Relaxed structures: Fm-3m MgS(100) on Cmc21 Ag5SbS4(010)

5 cells of MgS(100) on 1 of Ag5SbS4(010), with [031] along [100]; the film is strained by +4.8% and −4.9% in the plane and +0.4% along its normal. The learned potential PET-MAD placed the film on the substrate, for up to three pairs of terminations. DFT then relaxed up to 6 Å on each side of the interface, with the rest of the substrate held and the rest of the film rigid, and the same atoms of each slab alone.

The interface (40 Ag, 35 Mg, 67 S and 8 Sb atoms), relaxed in r2SCAN+rVV10:
150
Lattice="7.7867 0 0 0 8.5809 0 0 0 56" pbc="T T F"
S 1.813 5.192 6.833
S 5.956 5.189 6.845
Sb 7.779 3.807 7.579
Ag 3.875 4.402 8.04
Ag 1.422 7.134 8.277
Ag 6.361 7.132 8.281
Ag 2.388 1.204 9.417
Ag 5.392 1.193 9.417
S 3.89 7.453 9.426
S 7.785 0.291 9.482
S 7.784 4.599 9.984
S 3.894 3.061 10.122
Ag 2.436 5.645 10.522
Ag 5.348 5.655 10.53
Ag 1.413 3.012 11.39
Ag 6.367 3.009 11.383
Ag 3.892 8.3 11.785
Sb 7.786 7.984 11.867
S 1.805 0.867 12.668
S 5.982 0.867 12.668
S 2.088 5.157 13.063
S 5.699 5.157 13.063
Sb 3.893 3.683 13.835
Ag 0 4.242 14.162
Ag 2.474 7.235 14.422
Ag 5.313 7.235 14.422
Ag 1.484 1.396 15.181
Ag 6.303 1.396 15.181
S 0 7.349 15.553
S 3.893 0.312 15.755
S 3.893 4.603 16.134
S 0 3.059 16.337
Ag 1.484 5.687 16.709
Ag 6.303 5.687 16.709
Ag 2.474 2.945 17.467
Ag 5.313 2.945 17.467
Ag 0 8.533 17.728
Sb 3.893 7.973 18.055
S 2.088 0.867 18.827
S 5.699 0.867 18.827
S 1.805 5.157 19.222
S 5.982 5.157 19.222
Sb 0 3.683 19.994
Ag 3.893 4.242 20.321
Ag 1.42 7.235 20.582
Ag 6.367 7.235 20.582
Ag 2.409 1.396 21.34
Ag 5.377 1.396 21.34
S 3.893 7.349 21.712
S 0 0.312 21.915
S 0 4.603 22.293
S 3.893 3.059 22.496
Ag 2.409 5.687 22.868
Ag 5.377 5.687 22.868
Ag 1.42 2.945 23.627
Ag 6.367 2.945 23.627
Ag 3.893 8.533 23.887
Sb 0 7.973 24.214
S 1.805 0.867 24.986
S 5.982 0.867 24.986
S 2.088 5.157 25.381
S 5.699 5.157 25.381
Sb 3.869 3.719 26.208
Ag 7.759 4.02 26.367
Ag 5.155 7.319 26.444
Ag 2.349 7.327 26.768
Ag 6.59 1.431 27.406
Ag 1.787 1.535 27.788
S 7.697 7.336 27.819
S 3.998 0.343 27.98
S 3.77 4.648 28.569
Ag 1.284 5.445 28.679
Ag 6.003 5.805 28.707
S 0.167 3.132 28.765
Ag 5.316 3.063 29.543
Ag 7.721 0.153 29.843
Sb 4.237 7.923 30.28
Ag 2.644 2.775 30.505
S 5.74 1.148 30.941
S 2.142 0.285 30.98
S 3.092 2.753 33.26
S 6.227 4.328 33.338
Mg 5.45 1.757 33.428
S 1.522 5.998 33.395
S 4.659 7.644 33.43
Mg 2.273 8.513 33.469
S 7.782 0.891 33.589
Mg 0.734 3.441 33.606
Mg 3.88 5.167 33.605
Mg 7.019 6.9 33.621
S 5.404 1.754 36.04
Mg 3.09 2.602 36.044
Mg 6.207 4.296 36.005
Mg 1.545 6.038 36.021
S 2.339 0.03 36.062
Mg 7.767 0.886 36.074
S 0.767 3.468 36.11
S 3.876 5.16 36.109
S 6.985 6.868 36.118
Mg 4.657 7.751 36.054
Mg 2.317 0.023 38.676
S 7.768 0.881 38.676
Mg 5.431 1.739 38.676
S 3.096 2.597 38.676
Mg 0.759 3.455 38.676
S 6.21 4.313 38.676
Mg 3.874 5.171 38.676
S 1.538 6.029 38.676
Mg 6.989 6.888 38.676
S 4.653 7.746 38.676
S 2.317 0.023 41.276
Mg 7.768 0.881 41.276
S 5.431 1.739 41.276
Mg 3.096 2.597 41.276
S 0.759 3.455 41.276
Mg 6.21 4.313 41.276
S 3.874 5.171 41.276
Mg 1.538 6.029 41.276
S 6.989 6.888 41.276
Mg 4.653 7.746 41.276
Mg 2.317 0.023 43.876
S 7.768 0.881 43.876
Mg 5.431 1.739 43.876
S 3.096 2.597 43.876
Mg 0.759 3.455 43.876
S 6.21 4.313 43.876
Mg 3.874 5.171 43.876
S 1.538 6.029 43.876
Mg 6.989 6.888 43.876
S 4.653 7.746 43.876
S 2.315 0.018 46.444
S 5.43 1.734 46.444
S 0.758 3.45 46.444
S 3.873 5.166 46.444
S 6.987 6.882 46.444
Mg 7.768 0.884 46.525
Mg 3.096 2.6 46.525
Mg 6.211 4.317 46.525
Mg 1.539 6.033 46.525
Mg 4.653 7.749 46.525
Mg 2.315 0.024 48.951
Mg 5.43 1.74 48.951
Mg 0.758 3.457 48.951
Mg 3.873 5.173 48.951
Mg 6.987 6.889 48.951
S 7.766 0.877 49.141
S 3.094 2.594 49.141
S 6.209 4.31 49.141
S 1.537 6.026 49.141
S 4.652 7.742 49.141

The strained slab of Fm-3m MgS(100) alone (35 Mg and 35 S atoms), relaxed in r2SCAN+rVV10:
70
Lattice="7.7867 0 0 0 8.5809 0 0 0 28.8" pbc="T T F"
S 7.783 0.862 6.521
S 3.111 2.578 6.521
S 6.226 4.294 6.521
S 1.554 6.01 6.521
S 4.669 7.727 6.521
Mg 2.333 0.006 6.715
Mg 5.448 1.722 6.715
Mg 0.776 3.438 6.715
Mg 3.891 5.154 6.715
Mg 7.005 6.87 6.715
S 2.333 0.006 9.219
Mg 7.784 0.865 9.151
S 5.448 1.722 9.219
Mg 3.112 2.581 9.151
S 0.776 3.438 9.219
Mg 6.227 4.297 9.151
S 3.891 5.154 9.219
Mg 1.555 6.013 9.151
S 7.005 6.87 9.219
Mg 4.67 7.729 9.151
Mg 2.335 0.01 11.8
S 7.786 0.868 11.8
Mg 5.45 1.726 11.8
S 3.114 2.584 11.8
Mg 0.778 3.442 11.8
S 6.228 4.301 11.8
Mg 3.892 5.159 11.8
S 1.556 6.017 11.8
Mg 7.007 6.875 11.8
S 4.671 7.733 11.8
S 2.335 0.01 14.4
Mg 7.786 0.868 14.4
S 5.45 1.726 14.4
Mg 3.114 2.584 14.4
S 0.778 3.442 14.4
Mg 6.228 4.301 14.4
S 3.892 5.159 14.4
Mg 1.556 6.017 14.4
S 7.007 6.875 14.4
Mg 4.671 7.733 14.4
Mg 2.335 0.01 17
S 7.786 0.868 17
Mg 5.45 1.726 17
S 3.114 2.584 17
Mg 0.778 3.442 17
S 6.228 4.301 17
Mg 3.892 5.159 17
S 1.556 6.017 17
Mg 7.007 6.875 17
S 4.671 7.733 17
S 2.333 0.005 19.568
Mg -0.001 0.872 19.649
S 5.448 1.721 19.568
Mg 3.114 2.588 19.649
S 0.776 3.437 19.568
Mg 6.229 4.304 19.649
S 3.891 5.154 19.568
Mg 1.557 6.02 19.649
S 7.005 6.87 19.568
Mg 4.671 7.736 19.649
Mg 2.333 0.012 22.075
Mg 5.448 1.728 22.075
Mg 0.776 3.444 22.075
Mg 3.891 5.16 22.075
Mg 7.006 6.876 22.075
S 7.784 0.865 22.265
S 3.112 2.581 22.265
S 6.227 4.297 22.265
S 1.555 6.013 22.265
S 4.67 7.729 22.265
